Relaxed surfaces of CuAu3Si2Zn2Te8 (P-4)

Miller indices refer to the conventional cell with roughly a = 6.2 Å, c = 12.1 Å. A slab's termination, or an adsorbate's site, needn't be the most stable one. Unless it was free, the lattice is the bulk crystal's, which may come from another functional.

A (102) slab (9 Au, 3 Cu, 6 Si, 24 Te and 6 Zn atoms), relaxed in r2SCAN with the first 16 atoms held:
48
Lattice="6.1418 0 0 0 17.2564 0 0 0 25.2411" pbc="T T F"
Te 4.627 10.65 11.444
Te 4.698 15.029 11.526
Te 4.661 1.97 11.616
Au 0 4.261 11.621
Te 4.54 6.437 11.611
Cu 0 8.513 11.558
Zn 0 12.82 11.551
Si 0 17.141 11.558
Te 1.48 17.171 13.644
Zn 3.071 2.02 13.722
Si 3.071 6.327 13.715
Te 1.515 8.37 13.693
Au 3.071 10.578 13.652
Au 3.071 14.955 13.715
Te 1.602 4.222 13.797
Te 1.444 12.765 13.76
Te 4.807 14.993 6.518
Te 4.347 10.877 7.233
Te 4.993 2.32 7.422
Te 4.851 6.106 7.534
Cu 5.726 12.976 7.841
Au 5.543 8.632 7.878
Zn 5.418 16.981 7.978
Si 5.805 4.216 8.948
Au 3.909 14.746 8.985
Au 3.296 1.244 9.129
Zn 3.059 6.549 9.399
Si 3.074 10.741 9.385
Te 1.647 12.858 9.422
Te 1.583 8.658 9.509
Te 1.416 16.728 9.539
Te 2.011 4.106 9.612
Te 4.46 6.3 15.839
Te 4.734 10.585 15.834
Te 4.808 14.951 15.848
Cu 0.214 4.591 15.922
Si 6.14 12.703 15.866
Te 4.259 1.868 16.049
Zn 0.18 8.375 16.026
Au 0.369 17.214 16.155
Si 2.012 1.536 17.109
Au 2.178 5.898 17.434
Au 2.643 10.214 17.449
Zn 2.736 14.791 17.369
Te 1.39 12.677 17.955
Te 1.019 3.592 18.114
Te 1.239 8.206 18.356
Te 1.625 16.809 18.602
